Relaxed structures: P-1 HfZrO4(001) [baddeleyite (001)] on Cmce Bi2TeO6(010)

1 cell of HfZrO4(001) on 1 of Bi2TeO6(010), with [100] along [100]; the film is strained by +4.8% and +3.5% in the plane and −3.3% along its normal. The learned potential PET-MAD placed the film on the substrate, for up to three pairs of terminations. DFT then relaxed up to 6 Å on each side of the interface, with the rest of the substrate held and the rest of the film rigid, and the same atoms of each slab alone.

The strained slab of P-1 HfZrO4(001) [baddeleyite (001)] alone (8 Hf, 32 O and 8 Zr atoms), relaxed in r2SCAN+rVV10:
48
Lattice="5.362 0 0 0 5.3732 0 0 0 33.6" pbc="T T F"
O 3.254 1.898 6.903
O 0.785 4.669 7.252
Hf 4.53 0.647 7.752
Zr 2.032 3.284 7.925
O 0.54 1.952 8.393
O 3.639 4.411 8.732
O 3.662 1.426 9.484
O 1.546 3.726 9.98
Zr 5.248 2.493 10.335
Hf 2.829 5.231 10.627
O 1.094 0.964 10.94
O 4.439 4.106 11.529
O 4.099 1.467 11.916
O 2.112 4.596 12.588
Hf 0.309 0.295 12.794
Zr 3.324 2.994 13.225
O 1.505 1.909 13.426
O 4.945 4.145 14.181
O 4.515 1.364 14.37
O 2.596 3.592 15.125
Zr 0.778 2.508 15.325
Hf 3.791 5.206 15.756
O 1.989 0.904 15.959
O 0.032 4.06 16.707
O 4.975 1.423 16.892
O 3.016 4.585 17.637
Hf 1.213 0.283 17.844
Zr 4.227 2.982 18.275
O 2.408 1.898 18.476
O 0.486 4.134 19.23
O 0.056 1.352 19.42
O 3.499 3.581 20.174
Zr 1.681 2.497 20.375
Hf 4.695 5.195 20.805
O 2.892 0.892 21.008
O 0.908 4.027 21.68
O 0.569 1.388 22.07
O 3.909 4.52 22.652
Hf 2.174 0.263 22.976
Zr 5.12 3.003 23.267
O 3.467 1.754 23.631
O 1.338 4.07 24.117
O 1.361 1.089 24.873
O 4.446 3.564 25.204
Zr 2.972 2.215 25.682
Hf 0.459 4.865 25.852
O 4.224 0.84 26.377
O 1.745 3.603 26.694

The interface (12 Bi, 8 Hf, 68 O, 6 Te and 8 Zr atoms), relaxed in r2SCAN+rVV10:
102
Lattice="5.362 0 0 0 5.3732 0 0 0 60.48" pbc="T T F"
O 1.271 0.973 7.8
O 3.954 1.718 7.798
Bi 2.907 0.309 8.848
Bi 0.225 2.377 8.857
O 5.21 0.562 10.122
O 2.529 2.119 10.124
O 4.227 3.772 11.44
O 1.545 4.286 11.439
Te 5.325 0.004 11.931
Te 2.643 2.679 11.932
O 3.744 1.099 12.397
O 1.063 1.587 12.395
O 2.681 3.08 13.768
O 0 4.98 13.768
Bi 0 2.739 14.782
Bi 2.681 5.321 14.782
O 1.341 4.03 16.05
O 4.021 4.03 16.05
O 1.341 1.343 16.088
O 4.021 1.343 16.088
Bi 0 0.052 17.356
Bi 2.681 2.635 17.356
O 2.681 0.393 18.37
O 0 2.293 18.37
O 1.341 4.03 19.75
O 4.021 4.03 19.75
Te 2.681 0 20.192
Te 0 2.687 20.192
O 1.341 1.343 20.634
O 4.021 1.343 20.634
O 0 3.08 22.014
O 2.681 4.98 22.014
Bi 2.681 2.739 23.028
Bi 0 5.321 23.028
O 1.341 1.343 24.334
O 4.021 1.343 24.334
O 1.341 4.03 24.295
O 4.021 4.03 24.295
Bi 2.681 0.052 25.601
Bi 0 2.635 25.601
O 0 0.393 26.616
O 2.681 2.293 26.616
O 1.082 3.817 27.962
O 3.736 4.29 28.038
Te 2.645 2.706 28.43
Te 5.334 0.008 28.455
O 1.544 1.129 28.92
O 4.21 1.624 28.916
O 2.469 3.233 30.237
O 5.281 4.887 30.243
Bi 3.044 5.159 31.402
Bi 0.583 2.66 31.527
O 3.982 3.543 32.403
O 1.378 4.338 32.505
O 1.888 1.468 32.856
O 4.405 0.775 34.087
Zr 3.521 2.633 34.158
Hf 0.886 5.369 34.289
O 0.048 3.345 34.577
O 2.528 4.217 35.129
O 2.069 1.487 35.373
O 0.138 5.031 36.332
Hf 3.492 0.251 36.415
Zr 0.963 3.095 36.567
O 4.509 2.087 36.756
O 2.695 4.136 37.647
O 2.329 1.312 37.865
O 0.319 3.606 38.571
Zr 3.862 2.522 38.771
Hf 1.514 5.22 39.202
O 5.073 0.917 39.405
O 3.116 4.074 40.153
O 2.698 1.437 40.339
O 0.739 4.598 41.083
Hf 4.298 0.297 41.29
Zr 1.95 2.996 41.721
O 0.131 1.912 41.922
O 3.571 4.147 42.676
O 3.141 1.366 42.866
O 1.222 3.595 43.621
Zr 4.766 2.51 43.821
Hf 2.417 5.208 44.251
O 0.615 0.906 44.455
O 4.02 4.063 45.203
O 3.601 1.425 45.388
O 1.642 4.587 46.133
Hf 5.201 0.285 46.34
Zr 2.853 2.985 46.771
O 1.035 1.9 46.971
O 4.447 4.147 47.657
O 4.107 1.356 48.043
O 2.11 3.645 48.634
Zr 0.36 2.504 48.951
Hf 3.334 5.144 49.253
O 1.661 1.005 49.602
O 4.894 4.08 50.103
O 4.867 1.634 50.833
O 2.621 4.577 51.17
Hf 1.124 0.521 51.609
Zr 3.979 3.256 51.844
O 2.335 1.903 52.341
O 5.27 4.543 52.658

The strained slab of P-1 HfZrO4(001) [baddeleyite (001)] alone (8 Hf, 32 O and 8 Zr atoms), relaxed in r2SCAN+rVV10:
48
Lattice="5.362 0 0 0 5.3732 0 0 0 33.6" pbc="T T F"
O 1.442 0.963 6.915
O 4.39 3.599 7.253
Zr 2.733 2.24 7.722
Hf 0.231 4.982 7.967
O 4.096 0.921 8.399
O 1.844 3.862 8.734
O 1.845 1.434 9.475
O 5.08 4.527 9.981
Hf 3.409 0.374 10.325
Zr 1.013 3.008 10.622
O 4.626 1.881 10.933
O 2.629 4.161 11.526
O 2.287 1.367 11.914
O 0.336 3.617 12.601
Zr 3.88 2.533 12.801
Hf 1.531 5.231 13.231
O 5.091 0.929 13.435
O 3.134 4.085 14.183
O 2.715 1.448 14.368
O 0.756 4.609 15.113
Hf 4.315 0.308 15.319
Zr 1.967 3.007 15.751
O 0.148 1.923 15.951
O 3.588 4.159 16.706
O 3.158 1.377 16.895
O 1.24 3.606 17.65
Zr 4.784 2.522 17.85
Hf 2.435 5.22 18.281
O 0.632 0.917 18.484
O 4.037 4.074 19.232
O 3.619 1.437 19.418
O 1.66 4.598 20.162
Hf 5.218 0.296 20.369
Zr 2.871 2.996 20.8
O 1.052 1.911 21.001
O 4.464 4.158 21.687
O 4.124 1.368 22.073
O 2.127 3.656 22.663
Zr 0.377 2.516 22.98
Hf 3.351 5.155 23.282
O 1.679 1.016 23.632
O 4.912 4.091 24.132
O 4.884 1.645 24.862
O 2.638 4.588 25.2
Hf 1.141 0.533 25.639
Zr 3.996 3.267 25.874
O 2.352 1.914 26.371
O 5.287 4.554 26.687
